Relaxed crystal structures

UTiNi2H6 (Amm2), relaxed in r2SCAN:
{"group": "Amm2", "cell": {"a": 4.366, "b": 3.522, "c": 10.505}, "sites": [["U", "2a", 0, 0, 0], ["Ti", "2b", 0.5, 0, 0.282], ["Ni", "2a", 0, 0, 0.7157], ["Ni", "2b", 0.5, 0, 0.581], ["H", "2a", 0, 0, 0.2267], ["H", "2b", 0.5, 0, 0.0914], ["H", "4c", 0.2807, 0, 0.4424], ["H", "4c", 0.2815, 0, 0.8166]]}

YNi4Zn (F-43m), relaxed in r2SCAN:
{"group": "F-43m", "cell": {"a": 6.848}, "sites": [["Y", "4a", 0, 0, 0], ["Zn", "4c", 0.25, 0.25, 0.25], ["Ni", "16e", 0.6234, 0.6234, 0.6234]]}

YNi4Zn (Cmmm), relaxed in r2SCAN:
{"group": "Cmmm", "cell": {"a": 4.877, "b": 8.489, "c": 3.973}, "sites": [["Y", "2a", 0, 0, 0], ["Ni", "4f", 0.25, 0.25, 0.5], ["Ni", "4i", 0, 0.3246, 0], ["Zn", "2c", 0.5, 0, 0.5]]}

YNi4Zn (P6222), relaxed in r2SCAN:
{"group": "P6_222", "cell": {"a": 4.887, "c": 11.92}, "sites": [["Y", "3b", 0, 0, 0.5], ["Zn", "3c", 0.5, 0, 0], ["Ni", "6f", 0.5, 0, 0.3318], ["Ni", "6j", 0.3393, 0.6786, 0.5]]}
